Relaxed structures: Fm-3m Ag(110) on Pnnm InS(010)

3 cells of Ag(110) on 2 of InS(010), with [001] along [001]; the film is strained by +3.6% and −3.1% in the plane and +0.6% along its normal. The learned potential PET-MAD placed the film on the substrate, for up to three pairs of terminations. DFT then relaxed up to 6 Å on each side of the interface, with the rest of the substrate held and the rest of the film rigid, and the same atoms of each slab alone.

The interface (Ag24In20S20), relaxed in r2SCAN+rVV10:
64
Lattice="3.9544 0 0 0 8.9754 0 0 0 51.2" pbc="T T F"
S 1.962 1.839 6.875
S 1.962 6.327 6.875
In 3.935 0.785 7.86
In 3.935 5.273 7.86
In 0.001 3.924 10.287
In 0.001 8.412 10.287
S 1.977 2.329 10.622
S 1.977 6.816 10.622
S 0 0.085 12.719
S 0 4.572 12.719
In 1.977 1.684 13.08
In 1.977 6.171 13.08
In 1.977 2.804 15.63
In 1.977 7.292 15.63
S 0 4.403 15.99
S 0 8.891 15.99
S 1.977 2.159 18.069
S 1.977 6.647 18.069
In 0 0.56 18.43
In 0 5.048 18.43
In 0 3.928 20.98
In 0 8.415 20.98
S 1.977 2.328 21.34
S 1.977 6.816 21.34
S 0 0.085 23.419
S 0 4.572 23.419
In 1.977 1.684 23.779
In 1.977 6.171 23.779
In 1.977 2.804 26.33
In 1.977 7.292 26.33
S 0 4.403 26.69
S 0 8.891 26.69
S 1.996 2.127 28.805
S 1.983 6.726 28.78
In 0.036 5.124 29.045
In 0.032 0.497 29.193
In 3.364 4.215 31.528
In 0.208 8.405 31.925
S 2.332 6.568 32.25
S 1.42 2.848 32.352
Ag 1.085 0.994 34.206
Ag 1.113 7.062 34.407
Ag 1.113 4.123 34.472
Ag 3.109 8.594 35.727
Ag 3.086 2.548 35.753
Ag 3.101 5.59 35.827
Ag 1.123 1.098 37.161
Ag 1.103 4.08 37.231
Ag 1.122 7.098 37.218
Ag 3.086 2.585 38.66
Ag 3.085 5.596 38.692
Ag 3.092 8.588 38.654
Ag 1.104 1.103 40.113
Ag 1.104 4.095 40.113
Ag 1.104 7.087 40.113
Ag 3.08 2.601 41.547
Ag 3.08 5.593 41.547
Ag 3.08 8.585 41.547
Ag 1.102 1.104 43.046
Ag 1.102 4.096 43.046
Ag 1.102 7.087 43.046
Ag 3.077 2.599 44.385
Ag 3.077 5.591 44.385
Ag 3.077 8.583 44.385

The strained slab of Fm-3m Ag(110) alone (Ag24), relaxed in r2SCAN+rVV10:
24
Lattice="3.9544 0 0 0 8.9754 0 0 0 23.04" pbc="T T F"
Ag 1.138 1.115 6.518
Ag 1.138 4.107 6.518
Ag 1.138 7.098 6.518
Ag 3.117 2.611 7.859
Ag 3.117 5.602 7.859
Ag 3.117 8.594 7.859
Ag 1.141 1.115 9.357
Ag 1.141 4.106 9.357
Ag 1.141 7.098 9.357
Ag 3.119 2.609 10.79
Ag 3.119 5.601 10.79
Ag 3.119 8.593 10.79
Ag 1.142 1.112 12.249
Ag 1.142 4.104 12.249
Ag 1.142 7.096 12.249
Ag 3.118 2.61 13.683
Ag 3.118 5.602 13.683
Ag 3.118 8.594 13.683
Ag 1.14 1.113 15.182
Ag 1.14 4.105 15.182
Ag 1.14 7.097 15.182
Ag 3.115 2.609 16.522
Ag 3.115 5.6 16.522
Ag 3.115 8.592 16.522
